Relaxed structures: Sn(100) on Sn-ended SrSnO3(010) (orthorhombic perovskite structure)

The metal film is strained to fit the substrate, and the learned potential PET-MAD placed it. DFT then relaxed the substrate's upper half and the film's two nearest planes, with the rest of the film rigid.

The substrate's slab alone (96 O, 32 Sn and 32 Sr atoms), relaxed in r2SCAN+rVV10:
160
Lattice="0 5.7132 0 -22.8128 0 0 0 0 36.8516" pbc="T T F"
O -19.669 2.763 5.5
O -13.966 2.763 5.5
O -8.262 2.763 5.5
O -2.559 2.763 5.5
O -17.405 5.619 5.5
O -11.702 5.619 5.5
O -5.998 5.619 5.5
O -0.295 5.619 5.5
Sr -19.872 0.195 5.661
Sr -14.169 0.195 5.661
Sr -8.466 0.195 5.661
Sr -2.762 0.195 5.661
Sr -17.202 3.051 5.661
Sr -11.498 3.051 5.661
Sr -5.795 3.051 5.661
Sr -0.092 3.051 5.661
O -21.651 1.699 7.308
O -15.947 1.699 7.308
O -10.244 1.699 7.308
O -4.541 1.699 7.308
O -21.126 4.556 7.308
O -15.423 4.556 7.308
O -9.72 4.556 7.308
O -4.016 4.556 7.308
Sn -22.805 0.015 7.51
Sn -17.102 0.015 7.51
Sn -11.398 0.015 7.51
Sn -5.695 0.015 7.51
Sn -19.972 2.872 7.51
Sn -14.268 2.872 7.51
Sn -8.565 2.872 7.51
Sn -2.862 2.872 7.51
O -18.781 1.195 7.791
O -13.078 1.195 7.791
O -7.375 1.195 7.791
O -1.671 1.195 7.791
O -18.292 4.051 7.792
O -12.589 4.051 7.792
O -6.886 4.051 7.792
O -1.183 4.051 7.792
O -22.454 0.08 9.552
O -16.751 0.08 9.552
O -11.047 0.08 9.552
O -5.344 0.08 9.552
Sr -17.133 2.699 9.565
Sr -11.43 2.699 9.565
Sr -5.727 2.699 9.565
Sr -0.024 2.699 9.565
O -20.321 2.936 9.553
O -14.618 2.936 9.553
O -8.915 2.936 9.553
O -3.212 2.936 9.553
Sr -19.939 5.556 9.565
Sr -14.235 5.556 9.565
Sr -8.532 5.556 9.565
Sr -2.829 5.556 9.565
O -18.73 1.236 11.308
O -13.027 1.236 11.308
O -7.324 1.236 11.308
O -1.621 1.236 11.308
O -18.341 4.092 11.308
O -12.638 4.092 11.308
O -6.934 4.092 11.308
O -1.231 4.092 11.308
Sn -17.11 0 11.568
Sn -11.406 0 11.568
Sn -5.703 0 11.568
Sn 0 0 11.568
Sn -19.961 2.857 11.568
Sn -14.258 2.857 11.568
Sn -8.555 2.857 11.568
Sn -2.852 2.857 11.568
O -21.576 1.616 11.854
O -15.873 1.616 11.854
O -10.17 1.616 11.854
O -4.467 1.616 11.854
O -21.198 4.473 11.854
O -15.494 4.473 11.854
O -9.791 4.473 11.854
O -4.088 4.473 11.854
Sr -19.992 0.153 13.596
Sr -14.289 0.153 13.596
Sr -8.586 0.153 13.596
Sr -2.883 0.153 13.596
O -19.583 2.784 13.589
O -13.88 2.784 13.589
O -8.177 2.784 13.589
O -2.473 2.784 13.589
Sr -22.782 3.01 13.596
Sr -17.079 3.01 13.596
Sr -11.376 3.01 13.596
Sr -5.672 3.01 13.596
O -17.488 5.641 13.589
O -11.785 5.641 13.589
O -6.082 5.641 13.589
O -0.378 5.641 13.589
O -21.578 1.62 15.334
O -15.875 1.62 15.334
O -10.172 1.62 15.334
O -4.468 1.62 15.334
O -21.197 4.477 15.335
O -15.493 4.477 15.335
O -9.79 4.477 15.335
O -4.087 4.477 15.335
Sn -17.114 0.004 15.602
Sn -11.411 0.004 15.602
Sn -5.708 0.004 15.602
Sn -0.004 0.004 15.602
Sn -19.958 2.861 15.602
Sn -14.254 2.861 15.602
Sn -8.551 2.861 15.602
Sn -2.848 2.861 15.602
O -18.727 1.241 15.901
O -13.024 1.241 15.901
O -7.321 1.241 15.901
O -1.618 1.241 15.901
O -18.344 4.098 15.901
O -12.641 4.098 15.901
O -6.938 4.098 15.901
O -1.235 4.098 15.901
O -22.457 0.055 17.621
O -16.754 0.055 17.621
O -11.051 0.055 17.621
O -5.348 0.055 17.621
O -20.318 2.911 17.621
O -14.615 2.911 17.621
O -8.912 2.911 17.621
O -3.209 2.911 17.621
Sr -17.15 2.728 17.687
Sr -11.446 2.728 17.687
Sr -5.743 2.728 17.687
Sr -0.04 2.728 17.687
Sr -19.923 5.584 17.687
Sr -14.22 5.584 17.687
Sr -8.517 5.584 17.687
Sr -2.813 5.584 17.687
O -18.661 1.303 19.422
O -12.957 1.303 19.422
O -7.254 1.303 19.422
O -1.551 1.303 19.422
O -18.413 4.16 19.422
O -12.71 4.16 19.422
O -7.007 4.16 19.422
O -1.303 4.16 19.422
Sn -20.012 2.837 19.613
Sn -14.308 2.837 19.613
Sn -8.605 2.837 19.613
Sn -2.902 2.837 19.613
Sn -22.765 5.694 19.613
Sn -17.062 5.694 19.613
Sn -11.359 5.694 19.613
Sn -5.656 5.694 19.613
O -21.608 1.629 19.873
O -15.905 1.629 19.873
O -10.201 1.629 19.873
O -4.498 1.629 19.873
O -21.169 4.485 19.872
O -15.466 4.485 19.872
O -9.763 4.485 19.872
O -4.06 4.485 19.872

The strained film alone (56 Sn atoms), relaxed in r2SCAN+rVV10:
56
Lattice="0 5.7132 0 -22.8128 0 0 0 0 36.8516" pbc="T T F"
Sn -19.561 0.243 21.916
Sn -16.302 0.243 21.916
Sn -13.043 0.243 21.916
Sn -9.785 0.243 21.916
Sn -6.526 0.243 21.916
Sn -3.267 0.243 21.916
Sn -0.008 0.243 21.916
Sn -20.661 3.1 21.916
Sn -17.402 3.1 21.916
Sn -14.143 3.1 21.916
Sn -10.884 3.1 21.916
Sn -7.625 3.1 21.916
Sn -4.366 3.1 21.916
Sn -1.107 3.1 21.916
Sn -22.292 0.251 24.802
Sn -19.033 0.251 24.802
Sn -15.774 0.251 24.802
Sn -12.515 0.251 24.802
Sn -9.256 0.251 24.802
Sn -5.997 0.251 24.802
Sn -2.738 0.251 24.802
Sn -21.194 3.107 24.802
Sn -17.935 3.107 24.802
Sn -14.676 3.107 24.802
Sn -11.417 3.107 24.802
Sn -8.158 3.107 24.802
Sn -4.899 3.107 24.802
Sn -1.64 3.107 24.802
Sn -19.702 0.249 27.739
Sn -16.443 0.249 27.739
Sn -13.184 0.249 27.739
Sn -9.925 0.249 27.739
Sn -6.666 0.249 27.739
Sn -3.407 0.249 27.739
Sn -0.148 0.249 27.739
Sn -20.517 3.106 27.739
Sn -17.258 3.106 27.739
Sn -13.999 3.106 27.739
Sn -10.74 3.106 27.739
Sn -7.481 3.106 27.739
Sn -4.222 3.106 27.739
Sn -0.963 3.106 27.739
Sn -22.146 0.249 30.673
Sn -18.887 0.249 30.673
Sn -15.628 0.249 30.673
Sn -12.369 0.249 30.673
Sn -9.11 0.249 30.673
Sn -5.852 0.249 30.673
Sn -2.593 0.249 30.673
Sn -21.332 3.106 30.673
Sn -18.073 3.106 30.673
Sn -14.814 3.106 30.673
Sn -11.555 3.106 30.673
Sn -8.296 3.106 30.673
Sn -5.037 3.106 30.673
Sn -1.778 3.106 30.673
